Relaxed structures from a DFT study of an O vacancy in amorphous In-Zn oxide (In:Zn = 1:2)

They can include metastable forms and reference structures, such as a clean host or a free molecule. Learned potentials proposed many of the starting structures, and made any amorphous part.

A periodic cell (In24O83Zn48, charge +2), relaxed in r2SCAN:
155
Lattice="12.4378 0 0 0 12.4378 0 0 0 12.4378" pbc="T T T"
In 11.392 8.291 0.12
O 12.364 1.936 0.247
In 12.351 12.156 0.204
O 1.985 0.105 0.392
In 2.155 2.27 0.395
O 10.226 12.027 0.485
O 4.633 11.046 0.602
O 6.634 0.954 0.817
Zn 10.861 5.41 0.819
O 7.7 10.033 1.037
Zn 8.539 1.446 1.096
Zn 6.368 11.47 1.314
O 3.747 3.096 1.538
Zn 5.945 3.188 1.53
O 9.868 7.199 1.5
O 1.545 5.864 1.62
Zn 6.198 6.755 1.597
Zn 3.056 11.435 1.591
Zn 1.559 7.887 1.652
In 3.636 5.309 1.881
O 4.293 7.459 1.868
Zn 11.727 2.304 2.04
O 12.177 8.464 2.045
O 11.143 4.267 2.322
O 5.697 5.009 2.308
O 2.183 9.794 2.309
O 7.71 2.75 2.416
Zn 10.323 11.913 2.438
O 12.314 11.893 2.382
In 8.637 8.849 2.456
O 10.085 1.444 2.686
O 1.184 2.583 2.655
Zn 0.375 10.106 2.982
O 7.176 7.542 3.058
Zn 3.526 8.674 3.139
O 3.112 0.369 3.201
Zn 11.084 7.277 3.156
O 6.213 12.055 3.184
Zn 1.161 0.57 3.306
In 9.367 3.587 3.302
In 0.8 4.758 3.329
O 9.252 10.673 3.41
Zn 6.706 1.483 3.594
In 3.319 2.567 3.591
O 2.928 4.762 3.856
Zn 4.551 11.745 4.045
O 5.383 2.813 4.186
Zn 6.09 4.796 4.216
O 9.642 7.939 4.245
O 4.732 9.713 4.233
O 12.269 6.385 4.33
Zn 6.062 8.334 4.424
Zn 7.485 11.269 4.385
O 8.125 4.893 4.475
O 12.012 9.701 4.718
Zn 9.662 0.914 4.818
O 2.618 7.94 4.783
Zn 8.25 6.794 4.895
O 7.765 0.669 5.063
O 10.108 2.783 5.098
O 5.406 6.56 5.105
O 0.638 0.697 5.164
Zn 3.448 6.192 5.18
Zn 0.725 8.153 5.159
O 0.441 3.981 5.3
O 7.503 9.573 5.281
In 9.935 9.751 5.259
Zn 11.972 2.247 5.463
O 3.048 2.308 5.759
Zn 12.332 11.409 5.788
O 10.315 11.848 5.839
O 4.215 11.877 5.935
Zn 2.442 0.322 6.033
In 3.582 9.633 5.989
Zn 4.983 2.649 6.109
Zn 8.415 3.872 6.088
O 1.765 10.705 6.065
In 11.739 5.523 6.295
O 6.174 4.236 6.65
O 7.762 7.133 6.82
O 0.015 7.452 6.84
In 1.888 3.716 6.851
Zn 7.404 0.794 6.966
O 3.084 5.465 6.965
Zn 5.998 6.186 6.958
O 9.939 4.831 7.097
In 7.322 9.273 7.322
O 12.035 2.324 7.408
O 8.318 2.495 7.42
O 9.801 9.439 7.359
O 5.625 1.497 7.55
O 2.608 8.589 7.621
O 5.127 9.826 7.664
O 7.75 11.492 7.83
O 12.148 11.551 7.897
O 0.548 5.066 7.995
Zn 1.573 6.815 7.964
In 9.938 11.602 7.971
In 4.635 12.093 7.972
Zn 11.343 8.364 8.09
In 10.22 2.92 8.205
Zn 8.776 6.079 8.158
In 1.549 10.398 8.163
O 2.492 12.381 8.168
In 6.55 3.309 8.527
In 0.58 0.953 8.586
O 1.92 2.674 8.723
Zn 3.913 5.553 8.748
O 5.414 6.891 8.718
O 10.193 0.989 9.126
O 10.173 7.079 9.139
In 4.034 8.492 9.076
O 0.241 9.17 9.327
O 7.885 4.805 9.357
O 7.438 9.034 9.438
Zn 0.631 3.949 9.57
O 4.786 4.076 9.612
Zn 7.031 11.021 9.622
O 2.549 6.656 9.69
Zn 9.362 8.762 9.704
O 9.928 10.646 9.942
O 11.142 3.801 9.979
O 5.268 11.887 9.961
O 7.195 2.074 10.078
Zn 3.279 2.956 10.054
Zn 11.823 10.83 10.09
O 2.755 10.394 10.162
Zn 8.793 0.942 10.403
Zn 10.733 5.728 10.388
Zn 6.471 7.569 10.35
O 0.495 0.032 10.48
Zn 2.495 12.311 10.841
O 4.91 8.677 10.952
Zn 1.408 9.24 10.981
O 7.686 11.983 11.129
O 3.654 1.479 11.22
In 8.078 3.836 11.223
Zn 4.519 10.565 11.248
O 1.743 3.842 11.262
In 5.81 1.138 11.365
Zn 11.122 2.574 11.449
Zn 5.26 4.94 11.377
In 1.763 5.945 11.628
O 9.502 8.565 11.685
O 12.009 6.349 11.845
O 9.303 2.25 11.922
O 9.463 5.264 11.898
O 12.297 10.093 11.957
In 9.014 10.655 11.971
O 6.235 3.502 12.103
O 6.705 6.612 12.056
O 3.822 5.781 12.222
O 2.053 7.982 12.219
Zn 8.567 6.956 12.365
Zn 4.046 7.8 12.407

A periodic cell (In24O83Zn48, charge +2), relaxed in HSE06:
155
Lattice="12.4378 0 0 0 12.4378 0 0 0 12.4378" pbc="T T T"
In 11.397 8.298 0.123
O 12.362 1.936 0.243
In 12.36 12.151 0.207
O 1.974 0.13 0.394
In 2.141 2.28 0.388
O 10.257 11.997 0.463
O 4.64 11.132 0.552
O 6.628 0.983 0.806
Zn 10.841 5.431 0.832
Zn 8.521 1.494 1.099
O 7.729 10.056 1.053
Zn 6.372 11.486 1.311
O 3.71 3.102 1.536
Zn 5.958 3.213 1.528
O 9.87 7.226 1.507
O 1.537 5.848 1.631
Zn 6.17 6.771 1.609
Zn 1.564 7.878 1.633
Zn 3.063 11.452 1.574
In 3.617 5.305 1.881
O 4.256 7.458 1.857
Zn 11.71 2.322 2.023
O 12.189 8.46 2.035
O 11.112 4.27 2.326
O 5.668 5.021 2.311
O 2.198 9.796 2.288
O 7.708 2.765 2.443
Zn 10.329 11.916 2.415
O 12.324 11.894 2.379
In 8.634 8.859 2.466
O 10.067 1.441 2.663
O 1.16 2.594 2.675
Zn 0.389 10.104 2.965
O 7.173 7.562 3.056
Zn 3.526 8.687 3.147
O 3.113 0.381 3.207
Zn 11.096 7.3 3.171
O 6.213 12.053 3.186
Zn 1.158 0.587 3.308
In 9.369 3.577 3.32
In 0.8 4.753 3.34
O 9.267 10.673 3.413
Zn 6.705 1.481 3.605
In 3.318 2.574 3.588
O 2.921 4.762 3.853
Zn 4.553 11.75 4.054
O 5.375 2.813 4.18
Zn 6.102 4.799 4.203
O 9.641 7.955 4.242
O 12.258 6.364 4.336
O 4.726 9.712 4.251
Zn 6.067 8.341 4.438
Zn 7.5 11.269 4.376
O 8.136 4.889 4.482
O 12.023 9.696 4.71
Zn 9.654 0.904 4.828
O 2.622 7.944 4.793
Zn 8.263 6.796 4.896
O 7.762 0.664 5.069
O 10.119 2.763 5.089
O 5.418 6.556 5.11
O 0.644 0.69 5.171
Zn 3.459 6.195 5.177
Zn 0.728 8.148 5.176
O 0.456 3.979 5.314
O 7.507 9.573 5.286
In 9.954 9.757 5.253
Zn 11.987 2.251 5.492
O 3.054 2.321 5.752
Zn 12.34 11.403 5.795
O 10.32 11.84 5.848
O 4.204 11.87 5.944
Zn 2.442 0.325 6.031
In 3.576 9.638 5.994
Zn 4.99 2.652 6.108
Zn 8.422 3.872 6.103
O 1.764 10.685 6.088
In 11.755 5.508 6.302
O 6.185 4.223 6.676
In 1.914 3.727 6.844
O 7.775 7.13 6.824
O 0.018 7.431 6.847
Zn 7.409 0.789 6.973
O 3.099 5.463 6.963
Zn 6.017 6.176 6.958
O 9.961 4.819 7.095
In 7.354 9.273 7.316
O 9.814 9.44 7.343
O 12.012 2.302 7.434
O 8.32 2.491 7.431
O 5.626 1.485 7.544
O 2.622 8.6 7.64
O 5.139 9.819 7.644
O 7.771 11.482 7.824
O 12.154 11.553 7.907
O 0.566 5.052 7.978
Zn 1.581 6.81 7.971
In 9.949 11.595 7.975
In 4.627 12.098 7.967
Zn 11.348 8.357 8.088
In 10.21 2.907 8.217
Zn 8.799 6.068 8.158
In 1.556 10.402 8.175
O 2.492 12.381 8.161
In 6.551 3.292 8.538
In 0.589 0.943 8.576
O 1.92 2.666 8.699
O 5.419 6.877 8.725
Zn 3.912 5.552 8.756
In 4.078 8.489 9.036
O 10.15 0.981 9.126
O 10.175 7.081 9.149
O 7.909 4.768 9.348
O 0.244 9.18 9.316
O 7.438 9.026 9.423
Zn 0.624 3.929 9.545
O 4.778 4.061 9.605
Zn 7.039 11.018 9.604
O 2.535 6.625 9.694
Zn 9.359 8.761 9.716
O 9.928 10.642 9.937
O 5.272 11.873 9.935
Zn 3.269 2.938 10.041
O 11.141 3.793 9.975
O 7.147 2.067 10.104
Zn 11.823 10.831 10.095
O 2.738 10.425 10.171
Zn 8.755 0.942 10.406
Zn 10.729 5.725 10.404
Zn 6.463 7.588 10.366
O 0.478 0.053 10.476
Zn 2.473 12.323 10.848
O 4.875 8.672 10.929
Zn 1.413 9.235 10.97
O 7.675 11.958 11.133
O 3.658 1.476 11.215
In 8.086 3.84 11.217
Zn 4.507 10.555 11.227
O 1.731 3.833 11.254
In 5.79 1.086 11.369
Zn 11.116 2.539 11.428
Zn 5.227 4.912 11.372
In 1.751 5.929 11.622
O 9.517 8.582 11.695
O 9.294 2.254 11.909
O 9.453 5.272 11.902
O 12.004 6.358 11.855
O 12.309 10.088 11.953
In 9.019 10.657 11.97
O 6.276 3.565 12.123
O 6.708 6.677 12.081
O 3.801 5.76 12.224
O 2.036 7.957 12.199
Zn 8.573 6.97 12.376
Zn 4.023 7.768 12.382

A periodic cell (In24O83Zn48, charge +2), relaxed in r2SCAN:
155
Lattice="12.4378 0 0 0 12.4378 0 0 0 12.4378" pbc="T T T"
O 12.302 2.023 0.069
In 12.348 12.247 0.189
O 2.001 0.284 0.334
In 11.52 8.287 0.278
In 2.043 2.431 0.365
O 10.261 12.107 0.42
O 6.52 0.873 0.665
O 4.581 10.755 0.821
Zn 8.37 1.586 0.996
Zn 10.293 5.441 1.144
O 7.652 10.095 1.088
Zn 5.859 2.937 1.402
Zn 6.344 11.534 1.435
O 3.754 3.048 1.48
O 8.487 4.697 1.454
O 9.925 7.451 1.565
Zn 2.977 11.683 1.597
O 1.657 5.961 1.661
Zn 7.049 6.02 1.718
Zn 1.865 8.002 1.823
Zn 11.687 2.531 1.869
In 3.711 5.333 1.94
O 4.389 7.485 1.988
O 9.986 1.709 2.213
O 12.406 8.461 2.18
Zn 4.136 9.409 2.234
O 5.686 4.812 2.3
O 11.229 4.396 2.424
O 2.272 9.989 2.423
O 12.273 11.966 2.368
Zn 10.247 12.205 2.427
O 1.15 2.588 2.544
O 7.389 2.436 2.598
In 8.554 8.991 2.615
Zn 0.401 10.203 3.006
O 7.282 7.41 3.073
O 3.09 0.414 3.235
In 9.127 3.528 3.15
Zn 11.138 7.383 3.216
Zn 1.105 0.667 3.26
In 0.742 4.843 3.297
O 6.076 12.047 3.314
O 9.314 10.845 3.402
In 3.286 2.573 3.596
Zn 5.481 7.683 3.715
O 2.846 4.688 3.814
Zn 6.48 1.458 3.96
O 4.853 9.527 4.081
Zn 4.399 11.6 4.101
Zn 6.106 4.603 4.202
O 9.699 8.036 4.289
O 12.29 6.465 4.42
O 5.218 2.858 4.463
O 8.072 4.876 4.519
Zn 7.362 11.337 4.575
Zn 8.235 6.845 4.838
O 10.01 2.701 4.9
O 12.198 9.861 4.885
O 2.605 7.697 5.035
O 0.619 0.661 5.14
O 5.299 6.281 5.052
Zn 0.738 8.127 5.216
Zn 11.832 2.234 5.306
O 0.334 3.984 5.262
Zn 3.348 5.912 5.292
O 7.744 9.67 5.298
In 9.942 9.89 5.255
O 7.314 0.626 5.527
Zn 9.153 1.165 5.628
O 2.882 2.223 5.727
Zn 12.135 11.593 5.834
In 3.779 9.21 5.869
O 3.667 11.376 5.883
O 10.179 11.994 5.992
Zn 2.381 0.417 6.1
Zn 8.388 3.913 6.153
In 11.776 5.56 6.34
Zn 4.713 2.984 6.376
O 7.779 7.092 6.781
In 1.66 3.514 6.875
O 6.391 4.156 6.876
O 3.443 4.714 6.861
Zn 6.04 6.128 6.862
O 0.008 7.492 6.941
O 9.963 4.853 7.149
O 12.064 2.291 7.277
O 8.581 2.359 7.328
In 7.434 9.217 7.272
O 9.816 9.501 7.354
O 5.216 9.629 7.529
Zn 7.086 0.935 7.554
O 2.595 8.821 7.65
O 5.027 1.369 7.67
O 12.219 11.462 7.8
In 4.579 11.729 7.885
O 0.699 5.091 8.034
O 7.696 11.472 7.95
Zn 11.303 8.493 8.085
In 9.872 11.605 8.069
O 2.466 12.286 8.09
In 10.359 3.003 8.243
Zn 8.836 6.159 8.181
Zn 1.309 7.054 8.312
In 1.552 10.434 8.455
O 5.319 6.714 8.593
In 0.33 0.912 8.684
Zn 3.763 5.412 8.657
O 1.823 2.479 8.779
In 6.588 3.641 8.869
Zn 3.697 2.064 9.095
O 10.241 7.135 9.106
In 4.087 8.371 9.087
O 10.398 1.038 9.207
O 7.495 8.83 9.392
O 0.292 9.064 9.437
O 7.075 1.752 9.528
O 4.569 3.834 9.459
O 7.725 5.224 9.619
O 2.637 6.713 9.648
Zn 0.881 3.963 9.71
Zn 7.059 10.783 9.688
Zn 9.397 8.75 9.78
O 5.271 11.564 9.931
O 11.324 3.891 9.95
O 9.957 10.661 9.951
Zn 6.591 7.117 10.164
Zn 8.797 1.108 10.336
O 2.81 10.354 10.298
Zn 11.799 10.62 10.314
Zn 11.061 5.883 10.362
O 0.554 12.255 10.446
O 3.797 1.377 10.931
O 5.122 8.509 10.896
Zn 2.557 12.302 10.862
O 7.749 12.029 11.009
In 5.897 0.985 11.13
Zn 1.53 9.194 11.227
O 1.861 4.007 11.383
Zn 4.472 4.088 11.375
Zn 4.571 10.344 11.365
Zn 10.918 2.759 11.458
O 12.357 6.777 11.531
O 9.046 2.514 11.747
In 7.974 4.444 11.729
O 9.743 5.639 11.748
O 9.69 8.783 11.735
In 1.883 6.095 11.798
O 6.173 3.318 11.875
In 8.994 10.757 12.043
O 6.971 6.514 12.114
O 0.004 10.101 12.122
O 3.949 5.657 12.263
Zn 8.686 7.289 12.306
Zn 4.551 7.519 12.433
O 2.493 8.071 12.386

A periodic cell (In24O83Zn48, charge +2), relaxed in HSE06:
155
Lattice="12.4378 0 0 0 12.4378 0 0 0 12.4378" pbc="T T T"
O 12.27 2.026 0.097
In 12.351 12.256 0.198
O 1.988 0.334 0.343
In 11.52 8.303 0.272
In 1.981 2.47 0.424
O 10.28 12.079 0.419
O 6.522 0.863 0.639
O 4.579 10.758 0.81
Zn 8.347 1.608 0.983
O 7.676 10.106 1.094
Zn 10.277 5.454 1.179
Zn 5.847 2.965 1.398
Zn 6.34 11.534 1.431
O 3.721 3.059 1.492
O 8.481 4.695 1.463
O 9.934 7.465 1.562
Zn 2.981 11.707 1.578
O 1.641 5.942 1.666
Zn 7.039 6.021 1.703
Zn 1.866 7.997 1.813
Zn 11.649 2.533 1.888
In 3.689 5.33 1.937
O 4.337 7.49 1.983
O 9.949 1.699 2.215
O 12.409 8.462 2.165
Zn 4.128 9.422 2.232
O 5.66 4.837 2.296
O 11.224 4.396 2.443
O 2.27 10.006 2.4
O 12.279 11.973 2.369
Zn 10.25 12.192 2.417
O 7.364 2.45 2.59
O 1.126 2.594 2.565
In 8.555 8.991 2.611
Zn 0.407 10.203 2.997
O 7.272 7.424 3.055
O 3.092 0.427 3.232
In 9.107 3.515 3.152
Zn 11.151 7.41 3.23
Zn 1.109 0.666 3.277
In 0.73 4.843 3.309
O 6.075 12.036 3.317
O 9.314 10.833 3.408
In 3.281 2.581 3.604
Zn 5.463 7.677 3.696
O 2.832 4.69 3.81
Zn 6.475 1.452 3.951
O 4.833 9.517 4.081
Zn 4.394 11.602 4.102
Zn 6.103 4.599 4.187
O 9.688 8.045 4.275
O 12.286 6.46 4.432
O 5.209 2.855 4.454
O 8.069 4.867 4.515
Zn 7.384 11.347 4.57
Zn 8.227 6.844 4.821
O 10.016 2.692 4.886
O 12.195 9.85 4.879
O 5.306 6.279 5.046
O 2.614 7.704 5.093
O 0.623 0.652 5.153
Zn 0.741 8.12 5.239
Zn 11.843 2.243 5.319
O 0.347 3.99 5.278
Zn 3.36 5.908 5.288
O 7.752 9.68 5.315
In 9.936 9.885 5.255
O 7.336 0.638 5.508
Zn 9.173 1.16 5.637
O 2.88 2.226 5.724
Zn 12.137 11.578 5.838
In 3.787 9.224 5.878
O 3.679 11.375 5.889
O 10.188 11.98 6
Zn 2.392 0.42 6.109
Zn 8.404 3.911 6.153
Zn 4.723 2.975 6.37
In 11.793 5.55 6.351
O 7.788 7.089 6.775
In 1.675 3.514 6.877
O 6.403 4.141 6.891
O 3.448 4.706 6.86
Zn 6.06 6.112 6.853
O 0.014 7.472 6.957
O 9.985 4.848 7.147
O 12.065 2.292 7.288
O 8.597 2.358 7.33
In 7.441 9.209 7.268
O 9.835 9.498 7.346
Zn 7.093 0.934 7.538
O 5.227 9.623 7.519
O 5.037 1.344 7.655
O 2.618 8.859 7.674
O 12.246 11.464 7.805
O 7.717 11.476 7.935
In 4.577 11.718 7.89
O 0.712 5.076 8.029
Zn 11.318 8.493 8.093
In 9.879 11.594 8.065
O 2.484 12.28 8.094
In 10.363 2.996 8.239
Zn 8.851 6.155 8.178
Zn 1.323 7.037 8.311
In 1.57 10.447 8.488
O 5.336 6.702 8.588
In 0.325 0.909 8.675
Zn 3.782 5.397 8.655
O 1.826 2.467 8.767
In 6.596 3.637 8.876
Zn 3.708 2.057 9.089
O 10.241 7.143 9.112
In 4.106 8.342 9.061
O 10.392 1.031 9.188
O 7.496 8.827 9.377
O 0.295 9.09 9.441
O 7.067 1.754 9.53
O 4.586 3.828 9.466
O 7.747 5.194 9.615
O 2.653 6.704 9.634
Zn 0.872 3.936 9.702
Zn 7.075 10.79 9.662
Zn 9.393 8.759 9.78
O 11.314 3.886 9.937
O 9.961 10.66 9.941
O 5.284 11.54 9.912
Zn 6.588 7.124 10.171
Zn 8.794 1.11 10.325
O 2.786 10.404 10.339
Zn 11.801 10.642 10.318
Zn 11.051 5.886 10.371
O 0.535 12.292 10.453
O 3.841 1.358 10.903
O 5.091 8.495 10.881
Zn 2.539 12.346 10.874
O 7.763 12.017 10.999
In 5.907 0.956 11.115
Zn 1.524 9.208 11.229
Zn 4.559 10.337 11.347
O 1.79 4.001 11.411
Zn 4.503 4.086 11.381
Zn 10.915 2.764 11.45
O 12.349 6.79 11.535
O 9.044 2.517 11.735
In 7.989 4.447 11.727
O 9.693 8.795 11.735
O 9.755 5.618 11.767
In 1.852 6.074 11.811
O 6.197 3.341 11.894
In 8.998 10.76 12.042
O 6.998 6.513 12.098
O 0 10.113 12.125
O 3.915 5.637 12.263
Zn 8.716 7.28 12.302
Zn 4.483 7.511 12.415
O 2.46 8.046 12.37

A periodic cell (In24O83Zn48, charge +2), relaxed in r2SCAN:
155
Lattice="12.4378 0 0 0 12.4378 0 0 0 12.4378" pbc="T T T"
O 12.234 2.131 0.082
In 12.295 12.356 0.148
In 11.63 8.207 0.235
O 1.961 0.448 0.318
In 1.933 2.566 0.446
O 10.21 12.188 0.383
O 6.538 0.868 0.638
O 4.642 10.809 0.784
Zn 8.378 1.568 0.978
O 7.694 10.077 1.021
Zn 10.304 5.412 1.108
Zn 5.861 2.934 1.367
O 8.48 4.715 1.44
Zn 6.413 11.523 1.41
O 3.739 3.012 1.505
O 9.996 7.439 1.534
Zn 3.175 11.964 1.483
O 1.62 5.703 1.566
Zn 7.054 6.036 1.7
Zn 11.638 2.515 1.922
In 3.703 5.231 1.884
Zn 1.934 7.651 1.875
O 2.184 10.216 1.868
O 4.151 7.496 2.039
O 9.945 1.701 2.232
O 0.12 8.339 2.167
Zn 3.976 9.484 2.166
O 5.686 4.831 2.275
O 12.245 11.991 2.326
O 11.186 4.388 2.442
Zn 10.234 12.203 2.403
O 7.37 2.451 2.573
O 1.109 2.573 2.581
In 8.558 8.974 2.56
Zn 0.426 10.185 2.824
O 7.21 7.454 3.035
In 9.104 3.542 3.143
O 3.112 0.43 3.227
Zn 11.158 7.353 3.191
Zn 1.116 0.611 3.26
In 0.72 4.78 3.308
O 6.087 12.05 3.282
O 9.286 10.846 3.353
In 3.281 2.568 3.643
Zn 5.388 7.722 3.666
O 2.842 4.684 3.81
Zn 6.49 1.466 3.945
O 4.676 9.556 4.002
Zn 4.426 11.617 4.108
Zn 6.086 4.625 4.181
O 9.693 8.038 4.224
O 12.301 6.435 4.397
O 5.225 2.867 4.46
O 8.053 4.898 4.498
Zn 7.383 11.342 4.537
O 12.224 9.863 4.747
Zn 8.199 6.877 4.797
O 10.022 2.702 4.879
O 5.285 6.316 5.023
O 0.645 0.629 5.141
O 2.588 7.718 5.063
Zn 0.707 8.127 5.178
O 7.723 9.655 5.24
In 9.939 9.905 5.183
Zn 11.838 2.196 5.3
O 0.335 3.956 5.269
Zn 3.337 5.921 5.271
O 7.341 0.619 5.49
Zn 9.183 1.151 5.602
O 2.889 2.191 5.758
Zn 12.189 11.524 5.823
In 3.743 9.233 5.901
O 3.676 11.393 5.878
O 10.222 11.979 5.957
Zn 8.383 3.918 6.127
Zn 2.363 0.396 6.186
In 11.794 5.546 6.345
Zn 4.728 2.984 6.374
O 7.772 7.095 6.744
O 3.444 4.699 6.815
Zn 6.035 6.132 6.829
In 1.658 3.504 6.881
O 6.402 4.165 6.861
O 0 7.481 6.895
O 9.959 4.847 7.124
In 7.451 9.218 7.232
O 8.587 2.348 7.28
O 12.057 2.283 7.264
O 9.784 9.501 7.271
Zn 7.117 0.93 7.531
O 5.243 9.598 7.484
O 5.064 1.347 7.631
O 2.616 8.902 7.747
O 12.274 11.446 7.783
O 7.733 11.465 7.917
In 4.62 11.704 7.856
O 0.712 5.098 8.04
Zn 11.253 8.502 7.984
In 9.921 11.577 8.045
Zn 8.812 6.146 8.142
In 10.346 2.998 8.209
O 2.537 12.232 8.177
Zn 1.224 7.175 8.393
Zn 3.743 5.389 8.606
O 5.333 6.676 8.581
In 0.258 0.894 8.696
In 1.566 10.44 8.721
O 1.806 2.423 8.766
In 6.572 3.648 8.861
Zn 3.702 2.02 9.023
O 10.222 7.119 9.05
In 4.114 8.307 9.078
O 10.396 1.022 9.162
O 0.196 8.972 9.315
O 4.546 3.809 9.389
O 7.507 8.817 9.37
O 7.112 1.763 9.501
O 7.71 5.232 9.606
O 2.642 6.682 9.606
Zn 0.881 3.933 9.681
Zn 7.105 10.774 9.655
Zn 9.409 8.722 9.766
O 11.326 3.879 9.908
O 10.012 10.623 9.926
O 5.31 11.537 9.881
Zn 6.607 7.102 10.159
Zn 8.828 1.106 10.326
Zn 11.033 5.866 10.294
Zn 11.845 10.419 10.394
O 0.509 12.226 10.454
O 2.729 10.495 10.636
Zn 2.55 0.026 10.863
O 3.882 1.428 10.883
O 5.101 8.492 10.901
O 7.783 12.016 10.978
In 5.943 0.984 11.095
O 1.953 3.983 11.312
Zn 4.34 3.972 11.318
Zn 4.629 10.366 11.318
Zn 10.854 2.888 11.48
O 12.337 6.639 11.519
O 9.007 2.527 11.732
In 7.922 4.45 11.722
O 9.743 5.578 11.713
In 1.908 6.107 11.656
O 9.778 8.757 11.712
O 6.121 3.327 11.846
In 9.055 10.74 11.995
O 7.008 6.542 12.108
O 3.964 5.629 12.222
O 12.38 10.148 12.248
Zn 8.748 7.273 12.272
Zn 1.875 9.802 12.271
Zn 4.476 7.504 12.432
O 2.453 8.001 12.429

A periodic cell (In24O83Zn48, charge +2), relaxed in HSE06:
155
Lattice="12.4378 0 0 0 12.4378 0 0 0 12.4378" pbc="T T T"
O 12.218 2.126 0.094
In 12.304 12.356 0.15
In 11.624 8.217 0.228
O 1.956 0.477 0.317
O 10.236 12.158 0.376
In 1.899 2.586 0.471
O 6.542 0.857 0.615
O 4.635 10.809 0.781
Zn 8.359 1.593 0.967
O 7.719 10.09 1.032
Zn 10.286 5.426 1.143
Zn 5.854 2.964 1.367
O 8.471 4.712 1.448
Zn 6.404 11.522 1.409
O 3.712 3.024 1.509
O 10.002 7.449 1.532
Zn 3.165 11.974 1.475
O 1.607 5.689 1.578
Zn 7.044 6.038 1.691
Zn 11.612 2.517 1.922
In 3.682 5.229 1.884
Zn 1.913 7.634 1.854
O 2.182 10.223 1.863
O 4.127 7.497 2.033
O 9.919 1.692 2.224
O 0.113 8.346 2.152
Zn 3.965 9.484 2.164
O 5.661 4.852 2.272
O 12.255 11.997 2.323
Zn 10.24 12.194 2.389
O 11.18 4.383 2.456
O 7.353 2.464 2.568
O 1.092 2.579 2.591
In 8.559 8.978 2.562
Zn 0.425 10.186 2.821
O 7.207 7.467 3.023
In 9.093 3.529 3.145
O 3.115 0.443 3.223
Zn 11.168 7.378 3.204
Zn 1.118 0.62 3.27
In 0.709 4.775 3.318
O 6.086 12.041 3.288
O 9.294 10.836 3.359
In 3.278 2.576 3.645
Zn 5.378 7.718 3.656
O 2.831 4.683 3.806
Zn 6.486 1.462 3.936
O 4.656 9.549 4.004
Zn 4.42 11.614 4.107
Zn 6.086 4.621 4.169
O 9.684 8.048 4.215
O 12.3 6.429 4.404
O 5.216 2.864 4.452
O 8.054 4.887 4.495
Zn 7.402 11.354 4.537
O 12.222 9.851 4.75
Zn 8.195 6.873 4.786
O 10.028 2.689 4.863
O 5.292 6.312 5.019
O 2.599 7.723 5.121
O 0.648 0.62 5.15
Zn 0.714 8.118 5.2
In 9.933 9.901 5.186
Zn 11.849 2.205 5.312
O 0.347 3.961 5.283
Zn 3.348 5.916 5.269
O 7.731 9.669 5.257
O 7.356 0.634 5.477
Zn 9.198 1.147 5.613
O 2.885 2.195 5.752
Zn 12.187 11.516 5.826
In 3.75 9.246 5.911
O 3.684 11.39 5.885
O 10.226 11.965 5.967
Zn 8.397 3.916 6.129
Zn 2.375 0.399 6.189
Zn 4.735 2.978 6.368
In 11.814 5.536 6.356
O 7.777 7.095 6.741
O 3.449 4.689 6.817
Zn 6.05 6.12 6.823
In 1.671 3.501 6.883
O 6.414 4.153 6.877
O 0.002 7.461 6.908
O 9.981 4.845 7.123
In 7.456 9.213 7.229
O 8.605 2.349 7.285
O 12.059 2.282 7.273
O 9.794 9.499 7.267
Zn 7.122 0.935 7.519
O 5.251 9.601 7.475
O 5.067 1.327 7.623
O 2.639 8.928 7.771
O 12.293 11.45 7.789
O 7.75 11.473 7.907
In 4.615 11.696 7.863
O 0.726 5.083 8.034
Zn 11.26 8.497 7.987
In 9.924 11.568 8.043
Zn 8.826 6.145 8.138
In 10.355 2.995 8.203
O 2.553 12.221 8.181
Zn 1.232 7.188 8.402
Zn 3.75 5.38 8.605
O 5.336 6.671 8.575
In 0.247 0.888 8.692
In 1.58 10.45 8.736
O 1.804 2.407 8.756
In 6.572 3.652 8.871
Zn 3.709 2.017 9.024
O 10.395 1.018 9.149
O 10.219 7.126 9.061
In 4.124 8.29 9.065
O 0.207 8.993 9.305
O 4.555 3.807 9.399
O 7.504 8.817 9.356
O 7.101 1.772 9.504
O 7.719 5.217 9.605
O 2.647 6.675 9.604
Zn 7.113 10.784 9.634
Zn 0.873 3.911 9.672
Zn 9.401 8.731 9.768
O 11.317 3.875 9.897
O 10.013 10.623 9.917
O 5.316 11.526 9.875
Zn 6.606 7.104 10.159
Zn 8.823 1.11 10.314
Zn 11.026 5.867 10.307
Zn 11.845 10.432 10.389
O 0.502 12.244 10.455
O 2.72 10.518 10.651
Zn 2.543 0.047 10.867
O 3.91 1.417 10.872
O 5.079 8.484 10.89
O 7.796 12.008 10.969
In 5.952 0.968 11.085
O 1.903 3.981 11.33
Zn 4.363 3.968 11.328
Zn 4.618 10.362 11.31
Zn 10.855 2.883 11.469
O 12.337 6.659 11.518
In 1.893 6.097 11.648
O 9.007 2.533 11.719
In 7.935 4.456 11.722
O 9.752 5.563 11.731
O 9.775 8.768 11.713
O 6.141 3.349 11.861
In 9.058 10.745 11.994
O 7.028 6.541 12.098
O 3.935 5.616 12.225
O 12.378 10.147 12.24
Zn 8.77 7.266 12.271
Zn 1.868 9.797 12.272
Zn 4.436 7.494 12.417
O 2.431 7.988 12.417
